Relaxed structures: C2/m As2Te3(001) on F-43m ZnS(100)

3 cells of As2Te3(001) on 6 of ZnS(100), with [1-10] along [01-1]; the film is strained by +1.8% and −3.8% in the plane and +1.1% along its normal. The learned potential PET-MAD placed the film on the substrate, for up to three pairs of terminations. DFT then relaxed up to 6 Å on each side of the interface, with the rest of the substrate held and the rest of the film rigid, and the same atoms of each slab alone.

The strained slab of C2/m As2Te3(001) alone (36 As and 54 Te atoms), relaxed in r2SCAN+rVV10:
90
Lattice="0 7.595 0 -11.3925 -3.7975 0 0 0 43.2" pbc="T T F"
As -9.206 -1.587 7.224
As -1.61 3.476 7.223
As -5.408 4.742 7.225
Te -2.346 1.136 8.08
Te -6.142 2.402 8.081
Te -9.942 3.668 8.08
Te -6.972 -1.223 8.696
Te -10.769 0.042 8.696
Te -3.173 5.104 8.696
As -0.157 1.264 10.042
As -3.954 2.529 10.043
As -7.752 3.796 10.041
Te -4.684 0.181 11.222
Te -8.481 1.448 11.221
Te -0.886 6.511 11.222
Te -9.317 -2.171 11.76
Te -1.722 2.892 11.761
Te -5.52 4.157 11.76
As -2.447 0.505 12.931
As -6.245 1.771 12.931
As -10.042 3.037 12.931
Te -7.009 -0.719 14.408
Te -10.806 0.547 14.408
Te -3.211 5.61 14.408
Te -0.269 0.736 14.884
Te -4.066 2.002 14.884
Te -7.864 3.268 14.884
As -4.773 -0.319 15.917
As -8.571 0.946 15.917
As -0.976 6.01 15.917
As -9.397 -2.419 17.182
As -1.802 2.645 17.182
As -5.599 3.911 17.182
Te -2.514 0.33 18.226
Te -6.311 1.595 18.226
Te -10.109 2.861 18.226
Te -7.162 -2.01 18.687
Te -10.96 -0.744 18.687
Te -3.364 4.319 18.687
As -0.326 0.569 20.17
As -4.124 1.835 20.17
As -7.921 3.101 20.17
Te -4.863 -0.565 21.3
Te -8.66 0.7 21.3
Te -1.065 5.764 21.3
Te -9.516 -2.929 21.906
Te -1.921 2.135 21.906
Te -5.718 3.401 21.906
As -2.657 -0.264 23.034
As -6.455 1.002 23.034
As -10.252 2.268 23.034
Te -7.218 -1.488 24.51
Te -11.016 -0.222 24.51
Te -3.421 4.841 24.51
Te -0.479 -0.033 24.987
Te -4.276 1.232 24.987
Te -8.074 2.498 24.987
As -4.983 -1.089 26.019
As -8.78 0.177 26.019
As -1.185 5.24 26.019
As -9.607 -3.188 27.285
As -2.012 1.875 27.285
As -5.809 3.141 27.285
Te -2.724 -0.44 28.329
Te -6.521 0.826 28.329
Te -10.319 2.092 28.329
Te -11.169 -1.513 28.79
Te -3.574 3.55 28.79
Te -7.372 4.816 28.79
As -4.333 1.065 30.273
As -8.131 2.331 30.273
As -0.536 7.394 30.273
Te -5.038 -1.346 31.405
Te -8.836 -0.08 31.405
Te -1.241 4.983 31.405
Te -2.124 1.369 32.021
Te -5.921 2.635 32.021
Te -9.719 3.901 32.021
As -6.636 0.253 33.161
As -10.433 1.519 33.161
As -2.838 6.583 33.161
Te -7.41 -2.337 34.556
Te -11.208 -1.071 34.556
Te -3.613 3.992 34.556
Te -4.442 0.378 35.133
Te -8.24 1.644 35.133
Te -0.645 6.707 35.133
As -8.981 -0.689 36.003
As -1.386 4.375 36.003
As -5.183 5.64 36.003

The interface (36 As, 42 S, 54 Te and 42 Zn atoms), relaxed in r2SCAN+rVV10:
174
Lattice="0 7.595 0 -11.3925 -3.7975 0 0 0 64" pbc="T T F"
S -7.599 1.899 6.907
S -0.004 1.899 6.907
S -3.802 5.696 6.907
Zn -3.8 -0.449 8.515
Zn -7.599 0.452 8.517
Zn -0.004 0.452 8.517
Zn -7.597 3.349 8.515
Zn -0.002 3.349 8.515
Zn -3.801 4.25 8.517
S -9.5 0.003 9.78
S -5.699 0.003 9.779
S -1.905 0.003 9.78
S -9.496 3.801 9.779
S -5.702 3.801 9.78
S -1.901 3.8 9.779
Zn -9.471 -1.896 11.133
Zn -5.725 -1.896 11.134
Zn -9.522 1.902 11.134
Zn -5.673 1.902 11.133
Zn -1.927 1.902 11.134
Zn -1.876 5.699 11.133
S -7.598 -1.898 12.489
S -7.598 1.899 12.46
S -3.8 1.899 12.489
S -0.003 1.899 12.46
S -3.8 5.696 12.46
S -0.003 5.697 12.489
Zn -7.595 0 13.816
Zn -3.797 0 13.816
Zn 0 0 13.816
Zn -7.595 3.798 13.816
Zn -3.797 3.797 13.816
Zn 0 3.798 13.816
S -9.494 0 15.158
S -5.696 0 15.158
S -1.899 0 15.158
S -9.494 3.798 15.158
S -5.696 3.797 15.158
S -1.899 3.798 15.158
Zn -9.494 -1.899 16.501
Zn -5.696 -1.899 16.501
Zn -9.494 1.899 16.501
Zn -5.696 1.899 16.501
Zn -1.899 1.899 16.501
Zn -1.899 5.696 16.501
S -7.595 -1.899 17.843
S -7.595 1.899 17.843
S -3.797 1.899 17.843
S 0 1.899 17.843
S -3.797 5.696 17.843
S 0 5.696 17.843
Zn -7.595 0 19.186
Zn -3.797 0 19.186
Zn 0 0 19.186
Zn -7.595 3.798 19.186
Zn -3.797 3.797 19.186
Zn 0 3.798 19.186
S -9.491 -0.023 20.517
S -1.903 0.018 20.52
S -9.492 3.81 20.53
S -5.695 3.797 20.524
S -1.904 3.779 20.538
S -5.695 -0.009 20.55
Zn -9.472 1.875 21.829
Zn -1.941 5.717 21.836
Zn -9.498 -1.887 21.891
Zn -5.658 1.92 21.876
Zn -1.9 1.875 21.902
Zn -5.723 5.662 21.893
S -0.008 5.702 23.112
S -7.578 1.898 23.182
S -3.817 5.695 23.225
S -11.389 -1.89 23.281
S -7.624 -1.923 23.281
S -3.78 1.904 23.29
Zn -7.172 0.038 24.486
Zn -4.283 -0.029 24.52
Zn -11.005 3.756 24.463
Zn -8.05 3.764 24.525
Zn -3.296 3.813 24.526
Zn -0.397 3.872 24.472
S -9.564 3.288 26.025
S -5.749 -0.009 26.127
S -1.815 4.13 26.09
As -7.248 3.628 28.247
As -11.165 -2.614 28.259
As -3.556 2.263 28.325
Te -8.05 1.305 29.115
Te -0.475 6.422 29.125
Te -4.256 -0.057 29.285
Te -8.85 -2.281 29.627
Te -1.351 2.763 29.785
Te -5.055 3.962 29.767
As -2.076 0.2 31.125
As -5.881 1.437 31.132
As -9.665 2.75 31.074
Te -6.62 -0.894 32.336
Te -10.395 0.417 32.276
Te -2.797 5.453 32.333
Te -11.192 -3.215 32.819
Te -3.646 1.851 32.831
Te -7.434 3.11 32.8
As -4.359 -0.515 34.007
As -8.157 0.75 34.007
As -0.562 5.814 34.007
Te -8.921 -1.739 35.484
Te -1.326 3.324 35.484
Te -5.123 4.59 35.484
Te -2.181 -0.285 35.96
Te -5.978 0.981 35.96
Te -9.776 2.247 35.96
As -6.685 -1.34 36.993
As -10.483 -0.074 36.993
As -2.888 4.989 36.993
As -11.309 -3.439 38.258
As -3.714 1.624 38.258
As -7.512 2.89 38.258
Te -4.426 -0.691 39.302
Te -8.223 0.575 39.302
Te -0.628 5.638 39.302
Te -1.479 2.033 39.763
Te -5.277 3.299 39.763
Te -9.074 4.565 39.763
As -2.238 -0.452 41.246
As -6.036 0.814 41.246
As -9.833 2.08 41.246
Te -6.775 -1.586 42.376
Te -10.572 -0.32 42.376
Te -2.977 4.743 42.376
Te -3.833 1.114 42.982
Te -7.63 2.38 42.982
Te -0.035 7.443 42.982
As -4.569 -1.285 44.109
As -8.367 -0.019 44.109
As -0.772 5.045 44.109
Te -9.13 -2.509 45.586
Te -1.535 2.555 45.586
Te -5.333 3.821 45.586
Te -6.188 0.212 46.062
Te -9.986 1.478 46.062
Te -2.391 6.541 46.062
As -6.895 -2.109 47.095
As -10.693 -0.844 47.095
As -3.098 4.22 47.095
As -3.924 0.855 48.36
As -7.721 2.121 48.36
As -0.126 7.184 48.36
Te -4.636 -1.46 49.404
Te -8.433 -0.195 49.404
Te -0.838 4.869 49.404
Te -1.689 1.264 49.865
Te -5.486 2.529 49.865
Te -9.284 3.795 49.865
As -6.245 0.045 51.349
As -10.043 1.311 51.349
As -2.448 6.374 51.349
Te -10.748 -1.101 52.48
Te -3.153 3.963 52.48
Te -6.95 5.229 52.48
Te -4.036 0.349 53.097
Te -7.833 1.615 53.097
Te -0.238 6.678 53.097
As -8.548 -0.767 54.237
As -0.953 4.296 54.237
As -4.75 5.562 54.237
Te -1.727 1.706 55.632
Te -5.525 2.971 55.632
Te -9.322 4.237 55.632
Te -6.355 -0.643 56.209
Te -10.152 0.623 56.209
Te -2.557 5.686 56.209
As -10.893 -1.709 57.079
As -3.298 3.354 57.079
As -7.095 4.62 57.079
